Relaxed point defects in SiCo5 (P63/mmc)

Each is one defect in a periodic cell, named by the atoms that it adds and removes. Nearby atoms may have rearranged, and its site needn't be the most stable one. Unless it was free, the lattice is the bulk crystal's, which may come from another functional.

One interstitial H atom (Co60HSi12, net moment 89.8 μB), relaxed in r2SCAN with the lattice free:
73
Lattice="-7.3964 -4.2703 0 7.3964 -4.2703 0 0 0 12.1127" pbc="T T T"
Si -2.461 -7.106 0.965
Co 0.002 -7.078 1.038
Si 2.464 -7.106 0.965
Co -6.139 -4.983 1.038
Co -3.694 -4.976 1.013
Co -1.227 -4.963 1.013
Co 1.23 -4.963 1.013
Co 3.697 -4.976 1.013
Co 6.142 -4.983 1.038
Co -2.471 -2.833 1.013
Si 0.002 -2.831 0.965
Co 2.474 -2.833 1.013
Co -1.247 -7.807 3.024
Co 1.25 -7.807 3.024
Co -4.93 -5.68 3.011
Co -2.465 -5.697 3.016
Co 0.002 -5.682 3.011
Co 2.468 -5.697 3.016
Co 4.933 -5.68 3.011
Co -3.71 -3.537 3.016
Co -1.217 -3.539 3.016
Co 1.22 -3.539 3.016
Co 3.713 -3.537 3.016
Co 0.002 -1.43 3.024
Co 0.002 -7.098 5.028
Co -6.157 -4.972 5.028
Co -3.701 -4.971 5.022
Co -1.228 -4.973 5.022
Co 1.231 -4.973 5.022
Co 3.704 -4.971 5.022
Co 6.16 -4.972 5.028
Co -2.463 -2.83 5.022
Co 2.466 -2.83 5.022
Si -2.467 -7.102 5.065
Si 2.471 -7.102 5.065
Si 0.002 -2.838 5.065
Si -4.926 -5.683 7.025
Si 0.002 -5.677 7.025
Si 4.929 -5.683 7.025
Co -1.236 -7.813 7.062
Co 1.24 -7.813 7.062
Co -2.463 -5.686 7.068
Co 2.466 -5.686 7.068
Co -3.701 -3.545 7.068
Co -1.228 -3.543 7.068
Co 1.231 -3.543 7.068
Co 3.704 -3.545 7.068
Co 0.002 -1.417 7.062
Co -2.463 -7.105 9.079
Co 0.002 -7.086 9.066
Co 2.466 -7.105 9.079
Co -6.146 -4.979 9.066
Co -3.71 -4.978 9.073
Co -1.217 -4.976 9.073
Co 1.22 -4.976 9.073
Co 3.713 -4.978 9.073
Co 6.149 -4.979 9.066
Co -2.465 -2.819 9.073
Co 0.002 -2.833 9.079
Co 2.468 -2.819 9.073
Co -1.254 -7.803 11.052
Co 1.258 -7.803 11.052
Si -4.932 -5.68 11.124
Co -2.471 -5.682 11.077
Si 0.002 -5.684 11.124
Co 2.474 -5.682 11.077
Si 4.935 -5.68 11.124
Co -1.227 -3.552 11.077
Co 1.23 -3.552 11.077
Co -3.694 -3.539 11.077
Co 3.697 -3.539 11.077
Co 0.002 -1.438 11.052
H 0.002 -8.528 12.101
